Relaxed structures: P-4m2 Si3Ge(112) [diamond structure (110)] on Pm-3m LaAlO3(110)

1 cell of Si3Ge(112) on 2 of LaAlO3(110), with [1-10] along [1-10]; the film is strained by −2.4% and −2.6% in the plane and +1.6% along its normal. The learned potential PET-MAD placed the film on the substrate, for up to three pairs of terminations. DFT then relaxed up to 6 Å on each side of the interface, with the rest of the substrate held and the rest of the film rigid, and the same atoms of each slab alone.

The interface (Al14Ge12H4La14O42Si36), relaxed in r2SCAN+rVV10:
122
Lattice="0 5.3384 0 -7.5497 0 0 0 0 56" pbc="T T F"
O -5.662 4.324 6.69
O -1.887 4.324 6.69
O -7.549 2.528 7.59
O -3.774 2.528 7.59
La -3.774 5.275 7.654
La 0.001 5.275 7.654
Al -5.661 2.824 7.764
Al -1.886 2.824 7.764
O -5.661 1.278 8.899
O -1.886 1.278 8.899
O -5.662 3.895 9.216
O -1.887 3.895 9.216
Al -5.661 0.003 10.374
O -3.775 0.019 10.374
Al -1.887 0.003 10.374
O 0 0.019 10.374
La -3.777 2.647 10.4
La -0.002 2.647 10.4
O -5.662 1.38 11.668
O -1.887 1.38 11.668
O -5.66 4.064 11.782
O -1.885 4.064 11.782
La -3.775 0 13.05
La 0 0 13.05
Al -5.662 2.669 13.05
O -3.775 2.669 13.05
Al -1.887 2.669 13.05
O 0 2.669 13.05
O -5.662 1.335 14.385
O -1.887 1.335 14.385
O -5.662 4.004 14.385
O -1.887 4.004 14.385
Al -5.662 0 15.719
O -3.775 0 15.719
Al -1.887 0 15.719
O 0 0 15.719
La -3.775 2.669 15.719
La 0 2.669 15.719
O -5.662 1.335 17.054
O -1.887 1.335 17.054
O -5.662 4.004 17.054
O -1.887 4.004 17.054
La -3.775 0 18.389
La 0 0 18.389
Al -5.662 2.669 18.389
O -3.775 2.669 18.389
Al -1.887 2.669 18.389
O 0 2.669 18.389
O -5.662 4.052 19.675
O -1.887 4.053 19.674
O -5.661 1.387 19.796
O -1.888 1.388 19.797
O -3.775 0.023 21.048
O 0 0.027 21.047
La -7.549 2.663 21.036
La -3.776 2.662 21.035
Al -5.663 5.324 21.077
Al -1.887 5.324 21.076
O -5.664 3.907 22.276
O -1.885 3.907 22.272
O -5.66 1.147 22.62
O -1.889 1.146 22.621
O -3.774 2.648 23.537
O 0 2.638 23.54
Al -5.663 2.688 23.615
Al -1.886 2.691 23.607
La -7.548 5.225 23.813
La -3.776 5.213 23.801
O -5.667 3.965 24.961
O -1.883 3.952 24.962
Ge -3.797 1.651 26.348
Si -7.532 1.684 26.371
Si -5.675 3.117 26.496
Si -1.878 3.071 26.479
Si -7.528 0.52 28.394
Si -3.797 0.524 28.434
Si -5.66 4.49 28.404
Ge -1.89 4.484 28.39
Si -3.774 1.817 30.38
Ge -0.002 1.807 30.385
Si -5.646 3.181 30.358
Si -1.905 3.181 30.384
Si -3.746 0.526 32.331
Si -1.892 4.476 32.339
Si -0.026 0.499 32.36
Ge -5.652 4.489 32.353
Ge -3.774 1.819 34.323
Si -0.013 1.807 34.309
Si -5.697 3.168 34.33
Si -1.867 3.195 34.301
Si -7.538 0.526 36.272
Si -3.818 0.499 36.3
Si -5.684 4.476 36.28
Ge -1.895 4.489 36.293
Si -3.806 1.807 38.25
Si -5.66 3.195 38.242
Ge -0.017 1.819 38.263
Si -1.94 3.168 38.27
Si -3.781 0.526 40.212
Si -0.061 0.499 40.241
Ge -5.688 4.489 40.233
Si -1.927 4.476 40.22
Ge -3.809 1.819 42.204
Si -0.049 1.807 42.19
Si -5.732 3.168 42.211
Si -1.903 3.195 42.182
Si -0.01 0.516 44.14
Si -3.841 0.502 44.18
Si -5.704 4.473 44.153
Ge -1.918 4.489 44.169
Si -3.815 1.807 46.116
Ge -0.028 1.801 46.137
Si -5.675 3.189 46.11
Si -1.946 3.168 46.142
Si -3.786 0.53 48.072
Si -0.059 0.475 48.107
Ge -5.68 4.487 48.094
Si -1.939 4.477 48.075
H -3.774 1.445 49.252
H -0.059 1.404 49.276
H -5.65 3.529 49.295
H -1.97 3.577 49.268

The strained slab of P-4m2 Si3Ge(112) [diamond structure (110)] alone (Ge12H4Si36), relaxed in r2SCAN+rVV10:
52
Lattice="0 5.3384 0 -7.5497 0 0 0 0 38.4" pbc="T T F"
Ge -3.807 1.466 7.535
Si -7.533 1.627 7.765
Si -5.612 2.735 8.445
Si -1.947 2.675 8.416
Si -7.531 0.478 9.838
Si -3.802 0.587 9.879
Ge -1.924 4.47 9.936
Si -5.632 4.482 9.97
Si -3.776 1.804 11.897
Ge -0.004 1.767 11.876
Si -5.65 3.167 11.923
Si -1.905 3.167 11.945
Si -3.748 0.523 13.874
Si -0.028 0.496 13.903
Ge -5.654 4.486 13.896
Si -1.894 4.474 13.882
Si -1.869 3.193 15.844
Ge -3.776 1.817 15.866
Si -0.016 1.805 15.852
Si -5.699 3.166 15.873
Si -7.541 0.523 17.815
Si -3.82 0.496 17.843
Si -5.687 4.474 17.823
Ge -1.897 4.486 17.836
Si -3.808 1.805 19.793
Ge -0.019 1.817 19.806
Si -5.662 3.193 19.785
Si -1.942 3.166 19.813
Si -3.783 0.523 21.755
Si -0.063 0.496 21.784
Ge -5.69 4.486 21.777
Si -1.93 4.474 21.763
Ge -3.811 1.817 23.747
Si -0.051 1.805 23.733
Si -1.905 3.193 23.725
Si -5.734 3.166 23.754
Si -3.843 0.499 25.723
Si -0.012 0.514 25.683
Si -5.707 4.471 25.696
Ge -1.921 4.486 25.712
Si -3.818 1.805 27.659
Ge -0.03 1.798 27.68
Si -5.677 3.186 27.653
Si -1.948 3.165 27.685
Si -3.788 0.528 29.615
Si -0.061 0.473 29.65
Ge -5.682 4.484 29.637
Si -1.942 4.474 29.618
H -3.776 1.443 30.795
H -0.061 1.401 30.819
H -5.653 3.527 30.838
H -1.973 3.574 30.811
